Relaxed structures from a DFT study of these cases:
- MoCl5 adsorbed on a full inhibitor layer of butylphosphonic acid (bound by BuPO3H2 → PC4H10O3* + ½ H2; 5.6 per nm²) on bare TiN(100)
- the reaction MoCl5 → MoCl4* + Cl* at a full inhibitor layer of butylphosphonic acid (bound by BuPO3H2 → PC4H10O3* + ½ H2; 5.6 per nm²) on bare TiN(100)
- the reaction [C4H9O3P]H* + MoCl5 → [C4H9O3P]MoCl4* + HCl at a full inhibitor layer of butylphosphonic acid (bound by BuPO3H2 → PC4H10O3* + ½ H2; 5.6 per nm²) on bare TiN(100)
- MoCl5 adsorbed on a full inhibitor layer of butylphosphonic acid (bound by BuPO3H2 → PC4H10O3* + ½ H2; 5.6 per nm²), less one molecule per cell, on bare TiN(100)
- the reaction MoCl5 → MoCl4* + Cl* at a full inhibitor layer of butylphosphonic acid (bound by BuPO3H2 → PC4H10O3* + ½ H2; 5.6 per nm²), less one molecule per cell, on bare TiN(100)
- the reaction [C4H9O3P]H* + MoCl5 → [C4H9O3P]MoCl4* + HCl at a full inhibitor layer of butylphosphonic acid (bound by BuPO3H2 → PC4H10O3* + ½ H2; 5.6 per nm²), less one molecule per cell, on bare TiN(100)

They can include metastable forms and reference structures, such as a clean host or a free molecule. Learned potentials proposed many of the starting structures, and made any amorphous part.

A slab (C36Cl5H90MoN80O27P9Ti80, net moment 2.4 μB), relaxed in r2SCAN+rVV10 with the first 80 atoms held:
328
Lattice="13.3585 0 0 0 13.3585 0 0 0 30" pbc="T T F"
N 0 0 6
N 6.679 0 6
Ti 4.676 0.668 6
Ti 11.355 0.668 6
N 2.672 1.336 6
N 9.351 1.336 6
Ti 0.668 2.004 6
Ti 7.347 2.004 6
N 5.343 2.672 6
N 12.023 2.672 6
Ti 3.34 3.34 6
Ti 10.019 3.34 6
N 1.336 4.008 6
N 8.015 4.008 6
Ti 6.011 4.676 6
Ti 12.691 4.676 6
N 4.008 5.343 6
N 10.687 5.343 6
Ti 2.004 6.011 6
Ti 8.683 6.011 6
N 0 6.679 6
N 6.679 6.679 6
Ti 4.676 7.347 6
Ti 11.355 7.347 6
N 2.672 8.015 6
N 9.351 8.015 6
Ti 0.668 8.683 6
Ti 7.347 8.683 6
N 5.343 9.351 6
N 12.023 9.351 6
Ti 3.34 10.019 6
Ti 10.019 10.019 6
N 1.336 10.687 6
N 8.015 10.687 6
Ti 6.011 11.355 6
Ti 12.691 11.355 6
N 4.008 12.023 6
N 10.687 12.023 6
Ti 2.004 12.691 6
Ti 8.683 12.691 6
Ti 0 0 8.112
Ti 6.679 0 8.112
N 4.676 0.668 8.112
N 11.355 0.668 8.112
Ti 2.672 1.336 8.112
Ti 9.351 1.336 8.112
N 0.668 2.004 8.112
N 7.347 2.004 8.112
Ti 5.343 2.672 8.112
Ti 12.023 2.672 8.112
N 3.34 3.34 8.112
N 10.019 3.34 8.112
Ti 1.336 4.008 8.112
Ti 8.015 4.008 8.112
N 6.011 4.676 8.112
N 12.691 4.676 8.112
Ti 4.008 5.343 8.112
Ti 10.687 5.343 8.112
N 2.004 6.011 8.112
N 8.683 6.011 8.112
Ti 0 6.679 8.112
Ti 6.679 6.679 8.112
N 4.676 7.347 8.112
N 11.355 7.347 8.112
Ti 2.672 8.015 8.112
Ti 9.351 8.015 8.112
N 0.668 8.683 8.112
N 7.347 8.683 8.112
Ti 5.343 9.351 8.112
Ti 12.023 9.351 8.112
N 3.34 10.019 8.112
N 10.019 10.019 8.112
Ti 1.336 10.687 8.112
Ti 8.015 10.687 8.112
N 6.011 11.355 8.112
N 12.691 11.355 8.112
Ti 4.008 12.023 8.112
Ti 10.687 12.023 8.112
N 2.004 12.691 8.112
N 8.683 12.691 8.112
Ti 4.68 0.681 10.231
Ti 11.352 0.663 10.222
Ti 0.671 2.013 10.225
Ti 7.351 2.018 10.237
Ti 3.351 3.341 10.229
Ti 10.015 3.345 10.233
Ti 6.014 4.671 10.233
Ti 12.692 4.671 10.223
Ti 2.001 6.014 10.232
Ti 8.676 5.981 10.226
N 6.682 6.68 10.242
Ti 4.676 7.341 10.227
Ti 11.374 7.336 10.221
N 9.35 8.011 10.234
Ti 0.672 8.678 10.218
Ti 7.325 8.698 10.211
N 12.022 9.349 10.245
Ti 3.342 10.016 10.226
Ti 10.02 10.037 10.208
Ti 6.014 11.35 10.217
Ti 12.689 11.357 10.219
Ti 2.004 12.688 10.215
Ti 8.677 12.694 10.224
N 0.001 0.003 10.253
N 6.679 0.005 10.258
N 2.673 1.338 10.257
N 9.351 1.338 10.264
N 5.348 2.674 10.275
N 12.021 2.67 10.259
N 1.342 4.01 10.263
N 8.014 4.004 10.276
N 4.009 5.344 10.264
N 10.688 5.342 10.257
N 0.004 6.675 10.258
N 2.674 8.014 10.261
N 5.335 9.35 10.259
N 1.335 10.684 10.253
N 8.015 10.689 10.255
N 4.01 12.026 10.251
N 10.684 12.026 10.253
Ti 9.348 8.015 12.208
N 11.362 0.645 12.276
N 4.67 0.691 12.302
N 0.663 2.023 12.294
N 7.354 1.992 12.317
N 3.353 3.325 12.292
N 10.009 3.354 12.308
N 6.012 4.695 12.306
N 12.704 4.656 12.279
N 1.999 6.029 12.31
N 8.694 6.017 12.334
Ti 6.696 6.684 12.316
N 4.681 7.336 12.287
N 11.336 7.363 12.304
N 0.669 8.662 12.276
N 7.354 8.7 12.287
Ti 12.016 9.349 12.337
N 3.325 10.035 12.301
N 10.018 9.988 12.267
N 6.018 11.33 12.269
N 12.677 11.371 12.287
Ti 3.997 12.022 12.346
N 2.008 12.671 12.271
N 8.674 12.703 12.293
Ti 6.689 0.002 12.376
Ti 2.68 1.338 12.379
Ti 9.357 1.34 12.378
Ti 5.355 2.691 12.417
Ti 12.04 2.673 12.386
Ti 1.343 4.016 12.384
Ti 10.673 5.346 12.382
Ti 4.023 5.351 12.407
Ti 13.356 6.681 12.4
Ti 2.67 8.013 12.381
Ti 5.345 9.349 12.407
Ti 1.337 10.685 12.373
Ti 8.001 10.663 12.406
Ti 10.682 12.01 12.389
Ti 13.351 13.356 12.354
Ti 8.012 4.013 12.464
O 2.475 1.189 14.329
O 11.876 2.518 14.335
O 1.11 10.557 14.326
O 10.487 11.82 14.331
O 6.493 13.199 14.324
O 0.182 0.101 14.414
O 9.602 1.39 14.429
O 7.814 3.911 14.432
O 1.566 4.106 14.441
O 3.861 5.214 14.356
O 10.904 5.371 14.398
O 13.151 6.567 14.358
O 5.114 9.267 14.371
O 12.187 9.453 14.39
O 8.203 10.698 14.382
O 4.191 12.115 14.379
O 5.545 2.86 14.539
O 2.861 8.096 14.455
Cl 6.83 7.035 14.753
P 1.299 0.804 15.214
P 10.719 2.091 15.232
P 2.694 4.798 15.246
P 11.93 6.187 15.202
H 11.575 8.302 15.162
P 3.918 8.897 15.246
P 13.278 10.185 15.196
H 3.508 10.993 15.185
P 9.288 11.409 15.192
H 12.891 12.285 15.24
P 5.292 12.833 15.186
H 8.959 0.16 15.265
H 4.928 1.608 15.259
H 0.92 2.907 15.305
H 2.269 6.885 15.347
P 6.719 3.422 15.393
H 10.157 4.162 15.386
H 7.959 6.41 15.538
O 11.244 7.508 15.689
O 4.708 0.782 15.798
O 3.304 10.224 15.796
O 12.715 11.494 15.832
O 8.759 12.732 15.846
O 0.771 2.111 15.894
O 2.147 6.091 15.944
H 7.401 1.218 15.993
O 10.172 3.358 15.961
H 11.378 0.06 16.24
H 3.302 2.746 16.182
H 5.971 10.837 16.225
H 1.942 12.131 16.212
H 12.703 4.282 16.316
H 0.563 8.193 16.285
H 9.837 9.378 16.288
O 6.28 4.541 16.384
C 7.319 2.159 16.531
C 11.274 1.085 16.598
C 3.236 3.758 16.585
C 12.525 5.311 16.647
H 4.548 7.01 16.569
C 0.395 9.223 16.615
C 9.768 10.424 16.598
C 5.812 11.857 16.587
C 1.819 13.149 16.588
Cl 8.916 5.976 16.679
H 2.817 0.163 16.827
H 12.275 1.465 16.808
H 8.328 2.489 16.786
H 4.256 4.08 16.802
H 0.157 5.753 16.793
C 4.383 8.071 16.771
H 10.777 10.769 16.835
H 6.801 12.256 16.818
H 1.37 9.63 16.887
H 5.361 8.492 17.031
H 5.489 1.669 17.597
H 1.345 3.68 17.649
H 11.849 8.841 17.583
H 3.946 11.488 17.616
H 13.319 12.755 17.624
H 9.454 0.698 17.686
H 2.467 7.732 17.704
H 7.916 10.078 17.671
C 6.499 2.013 17.814
C 12.816 9.283 17.824
C 8.882 10.561 17.842
C 4.928 11.903 17.835
C 0.945 13.162 17.844
C 10.432 1.135 17.874
C 2.407 3.782 17.869
H 10.837 4.772 17.899
C 3.388 8.271 17.93
C 11.768 5.328 17.977
H 3.132 9.331 18.013
H 8.687 11.621 18.037
Mo 7.063 5.261 18.139
H 12.638 10.33 18.089
H 4.777 12.945 18.133
H 0.798 0.834 18.181
H 10.273 2.175 18.174
H 11.5 6.356 18.244
H 2.69 1.701 18.292
H 6.358 2.988 18.284
H 2.544 4.747 18.368
H 7.292 0.118 18.478
H 1.79 11.335 18.587
H 0.309 7.532 18.719
H 5.78 10.111 18.66
H 11.287 12.701 18.696
C 2.843 2.656 18.801
H 12.877 3.681 18.775
C 7.135 1.128 18.873
Cl 7.232 7.404 18.939
H 9.723 8.883 18.881
C 11.109 0.379 19.011
H 3.916 2.742 18.975
C 0.072 8.561 19.012
C 5.555 11.131 18.991
C 1.588 12.347 18.96
H 8.121 1.524 19.112
C 12.629 4.707 19.073
H 0.228 5.238 19.13
H 4.387 6.786 19.075
C 9.557 9.949 19.064
H 12.096 0.815 19.192
C 3.955 7.767 19.247
H 1.029 9.032 19.246
H 10.546 10.404 19.178
H 6.519 11.579 19.246
H 2.565 12.778 19.2
Cl 8.602 4.234 19.473
Cl 5.331 4.733 19.639
H 4.788 8.402 19.551
H 5.276 0.775 19.948
H 1.042 2.516 20.018
H 3.718 10.596 20.017
H 13.131 11.807 20.021
C 6.305 1.087 20.148
C 2.119 2.663 20.138
H 2.139 6.98 20.148
H 11.602 8.052 20.07
C 4.675 11.076 20.232
C 0.744 12.265 20.222
H 9.344 13.261 20.179
C 10.311 0.39 20.306
C 12.557 8.548 20.257
H 7.789 9.665 20.294
C 11.976 4.685 20.446
C 2.971 7.643 20.4
C 8.772 10.133 20.354
H 11.105 4.03 20.46
H 10.123 1.412 20.645
H 6.263 2.077 20.605
H 12.34 9.562 20.601
H 8.626 11.192 20.58
H 4.467 12.077 20.616
H 0.561 13.257 20.641
H 2.267 3.616 20.652
H 11.638 5.681 20.742
H 2.551 8.606 20.703
H 2.493 1.872 20.793
H 6.728 0.392 20.878
H 5.159 10.507 21.029
H 1.242 11.666 20.988
H 13.055 8.019 21.072
H 10.846 13.225 21.101
H 12.678 4.33 21.203
H 9.3 9.683 21.197
H 3.478 7.219 21.268

A slab (C36Cl4H89MoN80O27P9Ti80, net moment 2.7 μB), relaxed in r2SCAN+rVV10 with the first 80 atoms held:
326
Lattice="13.3585 0 0 0 13.3585 0 0 0 30" pbc="T T F"
N 0 0 6
N 6.679 0 6
Ti 4.676 0.668 6
Ti 11.355 0.668 6
N 2.672 1.336 6
N 9.351 1.336 6
Ti 0.668 2.004 6
Ti 7.347 2.004 6
N 5.343 2.672 6
N 12.023 2.672 6
Ti 3.34 3.34 6
Ti 10.019 3.34 6
N 1.336 4.008 6
N 8.015 4.008 6
Ti 6.011 4.676 6
Ti 12.691 4.676 6
N 4.008 5.343 6
N 10.687 5.343 6
Ti 2.004 6.011 6
Ti 8.683 6.011 6
N 0 6.679 6
N 6.679 6.679 6
Ti 4.676 7.347 6
Ti 11.355 7.347 6
N 2.672 8.015 6
N 9.351 8.015 6
Ti 0.668 8.683 6
Ti 7.347 8.683 6
N 5.343 9.351 6
N 12.023 9.351 6
Ti 3.34 10.019 6
Ti 10.019 10.019 6
N 1.336 10.687 6
N 8.015 10.687 6
Ti 6.011 11.355 6
Ti 12.691 11.355 6
N 4.008 12.023 6
N 10.687 12.023 6
Ti 2.004 12.691 6
Ti 8.683 12.691 6
Ti 0 0 8.112
Ti 6.679 0 8.112
N 4.676 0.668 8.112
N 11.355 0.668 8.112
Ti 2.672 1.336 8.112
Ti 9.351 1.336 8.112
N 0.668 2.004 8.112
N 7.347 2.004 8.112
Ti 5.343 2.672 8.112
Ti 12.023 2.672 8.112
N 3.34 3.34 8.112
N 10.019 3.34 8.112
Ti 1.336 4.008 8.112
Ti 8.015 4.008 8.112
N 6.011 4.676 8.112
N 12.691 4.676 8.112
Ti 4.008 5.343 8.112
Ti 10.687 5.343 8.112
N 2.004 6.011 8.112
N 8.683 6.011 8.112
Ti 0 6.679 8.112
Ti 6.679 6.679 8.112
N 4.676 7.347 8.112
N 11.355 7.347 8.112
Ti 2.672 8.015 8.112
Ti 9.351 8.015 8.112
N 0.668 8.683 8.112
N 7.347 8.683 8.112
Ti 5.343 9.351 8.112
Ti 12.023 9.351 8.112
N 3.34 10.019 8.112
N 10.019 10.019 8.112
Ti 1.336 10.687 8.112
Ti 8.015 10.687 8.112
N 6.011 11.355 8.112
N 12.691 11.355 8.112
Ti 4.008 12.023 8.112
Ti 10.687 12.023 8.112
N 2.004 12.691 8.112
N 8.683 12.691 8.112
Ti 4.677 0.671 10.228
Ti 11.354 0.661 10.219
Ti 0.669 2.01 10.223
Ti 7.349 2.01 10.223
Ti 3.347 3.339 10.221
Ti 10.017 3.345 10.223
Ti 6.013 4.676 10.23
Ti 12.691 4.675 10.218
Ti 2 6.016 10.229
Ti 8.679 5.986 10.215
Ti 4.678 7.341 10.229
Ti 11.368 7.344 10.223
N 9.349 8.014 10.242
Ti 0.67 8.682 10.219
Ti 7.329 8.699 10.218
Ti 3.345 10.021 10.23
Ti 10.018 10.037 10.216
Ti 6.016 11.349 10.223
Ti 12.689 11.358 10.223
Ti 2.006 12.685 10.219
Ti 8.678 12.689 10.225
N 0.002 0.002 10.255
N 6.678 0.001 10.26
N 2.672 1.335 10.256
N 9.352 1.336 10.259
N 5.347 2.672 10.263
N 12.021 2.67 10.256
N 1.34 4.01 10.257
N 8.013 4.003 10.263
N 4.008 5.345 10.263
N 10.689 5.344 10.253
N 0.002 6.679 10.256
N 6.683 6.681 10.264
N 2.674 8.016 10.257
N 5.338 9.349 10.261
N 12.021 9.352 10.252
N 1.336 10.685 10.257
N 8.016 10.688 10.263
N 4.011 12.023 10.262
N 10.685 12.026 10.257
Ti 9.342 8.013 12.231
N 11.363 0.649 12.274
N 4.667 0.684 12.302
N 0.66 2.023 12.29
N 7.355 1.984 12.283
N 3.348 3.322 12.276
N 10.01 3.358 12.293
N 6.009 4.698 12.302
N 12.7 4.662 12.277
N 1.991 6.031 12.302
N 8.7 6.002 12.288
N 4.688 7.328 12.297
N 11.331 7.368 12.299
N 0.668 8.667 12.277
N 7.352 8.702 12.296
N 3.331 10.035 12.303
N 10.019 9.995 12.281
N 6.02 11.329 12.278
N 12.679 11.373 12.294
N 2.011 12.669 12.278
N 8.675 12.707 12.295
Ti 13.353 0 12.359
Ti 2.678 1.336 12.381
Ti 9.356 1.343 12.371
Ti 5.344 2.678 12.401
Ti 12.038 2.675 12.384
Ti 1.334 4.015 12.368
Ti 8.017 4.014 12.444
Ti 10.674 5.348 12.376
Ti 4.023 5.35 12.402
Ti 6.703 6.687 12.352
Ti 13.351 6.687 12.397
Ti 2.665 8.017 12.366
Ti 5.357 9.342 12.406
Ti 12.016 9.354 12.354
Ti 1.339 10.686 12.384
Ti 8.01 10.667 12.439
Ti 4.001 12.016 12.377
Ti 10.686 12.017 12.404
Ti 6.687 13.356 12.391
O 2.476 1.197 14.328
O 11.866 2.539 14.326
O 7.81 3.883 14.35
O 3.808 5.209 14.337
O 13.106 6.624 14.346
O 1.137 10.556 14.342
O 10.499 11.876 14.344
O 6.486 13.203 14.329
O 0.191 0.098 14.417
O 9.587 1.433 14.404
O 5.535 2.793 14.412
O 1.527 4.089 14.418
O 10.867 5.415 14.397
O 2.836 8.127 14.422
O 5.146 9.206 14.37
O 12.195 9.47 14.406
O 8.232 10.744 14.401
O 4.213 12.075 14.437
Cl 7.456 7.119 14.807
H 8.914 0.245 15.223
P 1.301 0.813 15.217
H 4.915 1.604 15.213
P 10.687 2.154 15.217
P 2.634 4.807 15.224
P 11.901 6.224 15.204
H 11.483 8.323 15.229
P 3.948 8.828 15.229
P 13.296 10.19 15.209
P 9.295 11.49 15.22
P 5.302 12.843 15.223
H 0.886 2.908 15.279
P 6.631 3.508 15.274
H 10.135 4.24 15.314
H 2.195 6.902 15.263
H 3.574 10.919 15.337
H 12.894 12.291 15.261
O 11.186 7.513 15.737
O 4.711 0.808 15.795
O 8.738 12.824 15.821
O 0.753 2.118 15.88
O 10.129 3.436 15.894
O 6.03 4.729 15.946
O 2.066 6.116 15.865
O 3.408 10.122 15.925
O 12.747 11.5 15.859
H 7.301 1.392 16.126
H 4.6 6.806 16.153
H 11.289 0.144 16.327
H 3.301 2.806 16.253
H 12.71 4.31 16.283
H 0.586 8.195 16.281
H 1.959 12.164 16.268
H 6.038 10.918 16.415
H 9.554 9.505 16.502
C 11.219 1.193 16.624
C 7.203 2.391 16.551
C 3.169 3.829 16.614
C 12.536 5.337 16.621
C 4.428 7.799 16.607
C 0.423 9.221 16.621
C 1.83 13.193 16.614
C 9.781 10.563 16.668
H 10.863 10.678 16.717
C 5.852 11.964 16.68
H 2.826 0.222 16.842
H 12.235 1.549 16.805
H 8.203 2.757 16.781
H 4.167 4.208 16.849
H 0.163 5.783 16.772
H 5.379 8.257 16.924
H 1.401 9.631 16.889
H 6.831 12.412 16.87
Mo 6.714 6.332 17.065
H 2.451 7.978 17.511
H 11.893 8.811 17.612
H 5.401 1.925 17.662
H 1.282 3.558 17.659
H 10.775 4.892 17.748
H 13.31 12.882 17.652
H 9.398 0.933 17.759
C 6.365 2.407 17.829
Cl 8.557 5.189 17.777
C 3.463 7.721 17.812
C 12.857 9.269 17.839
H 4.042 11.571 17.806
C 10.392 1.359 17.901
C 2.306 3.859 17.877
C 11.737 5.359 17.915
C 4.987 12.102 17.938
C 0.955 13.248 17.869
Cl 7.49 8.343 18.028
H 8.092 10.822 17.981
C 9.159 11.038 17.988
H 10.253 2.423 18.115
H 6.159 3.438 18.112
H 3.425 6.681 18.126
H 12.665 10.313 18.105
H 9.263 12.121 18.086
H 4.745 13.157 18.098
H 0.856 0.928 18.197
H 11.526 6.392 18.209
H 2.265 4.881 18.265
H 2.989 1.927 18.526
H 1.751 11.399 18.621
H 7.326 0.702 18.737
H 12.639 3.592 18.723
H 0.422 7.543 18.727
H 3.574 9.613 18.834
H 11.259 12.994 18.848
C 2.895 2.939 18.941
C 7.078 1.739 18.994
C 12.432 4.62 19.049
Cl 5.57 5.647 19.008
C 0.143 8.563 19.023
C 3.897 8.579 18.999
H 4.988 8.598 19.046
H 9.922 9.289 18.976
H 6.006 10.529 18.992
C 1.562 12.415 18.992
C 11.075 0.689 19.087
H 12.063 1.141 19.232
H 8.028 2.254 19.163
H 3.912 3.271 19.167
C 9.806 10.355 19.189
C 5.708 11.565 19.172
H 0.049 5.071 19.263
H 1.08 9.078 19.254
H 10.816 10.759 19.324
H 6.638 12.126 19.311
H 2.542 12.826 19.253
H 1.053 2.548 20.031
H 13.074 11.902 20.014
H 5.268 1.327 20.114
H 10.598 4.159 20.105
H 11.68 8.005 20.063
C 2.072 2.897 20.22
C 0.689 12.348 20.236
H 9.284 0.345 20.257
C 6.249 1.783 20.269
C 11.58 4.593 20.31
C 3.385 8.058 20.338
C 12.626 8.512 20.265
C 10.273 0.792 20.375
H 2.3 7.958 20.366
H 8.044 10.012 20.39
H 3.955 11.074 20.362
C 4.879 11.649 20.446
H 3.815 7.076 20.54
C 9.007 10.52 20.473
H 6.085 2.817 20.581
H 12.39 9.516 20.625
H 0.508 13.345 20.646
H 10.129 1.835 20.666
H 1.999 3.891 20.67
H 11.411 5.602 20.691
H 8.816 11.572 20.697
H 4.606 12.681 20.678
H 2.524 2.231 20.958
H 1.161 11.747 21.016
H 6.738 1.253 21.089
H 12.054 4.009 21.101
H 13.127 7.977 21.074
H 10.777 0.279 21.196
H 3.679 8.723 21.153
H 9.538 10.09 21.325
H 5.438 11.256 21.297
